Relaxed point defects in Nb5B6 (Cmmm)

Each is one defect in a periodic cell, named by the atoms that it adds and removes. Nearby atoms may have rearranged, and its site needn't be the most stable one. Unless it was free, the lattice is the bulk crystal's, which may come from another functional.

Al in place of one B atom (AlB53Nb45), relaxed in r2SCAN:
99
Lattice="9.4618 0 0 0 0 -9.9161 -4.7309 11.4011 0" pbc="T T T"
B 1.576 0.901 -8.261
B 4.731 0.907 -8.26
B 7.886 0.901 -8.261
B 0 1.853 -8.267
B 3.154 1.863 -8.26
B 6.308 1.863 -8.26
Nb 4.731 6.966 -8.259
B 4.731 9.541 -8.263
B -1.582 9.552 -8.257
B 1.582 9.552 -8.257
B -3.156 10.503 -8.262
B 3.156 10.503 -8.262
Nb 0 4.391 -8.22
Nb 3.167 4.419 -8.249
Nb 6.295 4.419 -8.249
Nb -1.643 7.003 -8.181
Nb 1.643 7.003 -8.181
B 0 10.515 -8.246
Nb 0 0.003 -6.611
Nb 3.152 0.003 -6.606
Nb 6.31 0.003 -6.606
Nb 1.577 2.598 -6.607
Nb 4.731 2.596 -6.606
Nb 7.885 2.598 -6.607
B -1.583 5.183 -6.602
B 1.583 5.183 -6.602
B 4.731 5.185 -6.596
B 0 6.216 -6.611
B 3.171 6.201 -6.59
B 6.291 6.201 -6.59
Nb -3.157 8.801 -6.608
Nb 0 8.807 -6.606
Nb 3.157 8.801 -6.608
B 1.576 0.901 -4.958
B 4.731 0.9 -4.958
B 7.886 0.901 -4.958
B 0 1.86 -4.958
B 3.154 1.86 -4.958
B 6.308 1.86 -4.958
Nb 0 4.434 -4.958
Nb 3.156 4.42 -4.958
Nb 6.306 4.42 -4.958
Nb -1.579 6.969 -4.958
Nb 1.579 6.969 -4.958
Nb 4.731 6.974 -4.958
B -1.579 9.544 -4.958
B 1.579 9.544 -4.958
B 4.731 9.541 -4.958
B -3.154 10.503 -4.958
B 0 10.501 -4.958
B 3.154 10.503 -4.958
Nb 0 0.003 -3.305
Nb 3.152 0.003 -3.31
Nb 6.31 0.003 -3.31
Nb 1.577 2.598 -3.309
Nb 4.731 2.596 -3.31
Nb 7.885 2.598 -3.309
B -1.583 5.183 -3.314
B 1.583 5.183 -3.314
B 4.731 5.185 -3.32
B 0 6.216 -3.305
B 3.171 6.201 -3.326
B 6.291 6.201 -3.326
Nb -3.157 8.801 -3.308
Nb 0 8.807 -3.31
Nb 3.157 8.801 -3.308
B 1.576 0.901 -1.655
B 4.731 0.907 -1.657
B 7.886 0.901 -1.655
B 3.154 1.863 -1.656
B 6.308 1.863 -1.656
Nb 0 4.391 -1.696
Nb 3.167 4.419 -1.668
Nb 6.295 4.419 -1.668
Nb -1.643 7.003 -1.735
Nb 1.643 7.003 -1.735
Nb 4.731 6.966 -1.657
B 4.731 9.541 -1.653
B -1.582 9.552 -1.659
B 1.582 9.552 -1.659
B -3.156 10.503 -1.655
B 0 10.515 -1.67
B 3.156 10.503 -1.655
B 0 1.853 -1.649
Nb 3.15 0.011 0
Nb 6.312 0.011 0
Nb 1.58 2.593 0
Nb 4.731 2.601 0
Nb 7.882 2.593 0
B -1.691 5.089 0
B 1.691 5.089 0
B 4.731 5.186 0
B 3.165 6.204 0
B 6.296 6.204 0
Al 0 6.308 0
Nb -3.153 8.803 0
Nb 3.153 8.803 0
Nb 0 8.89 0
Nb 4.731 11.397 0
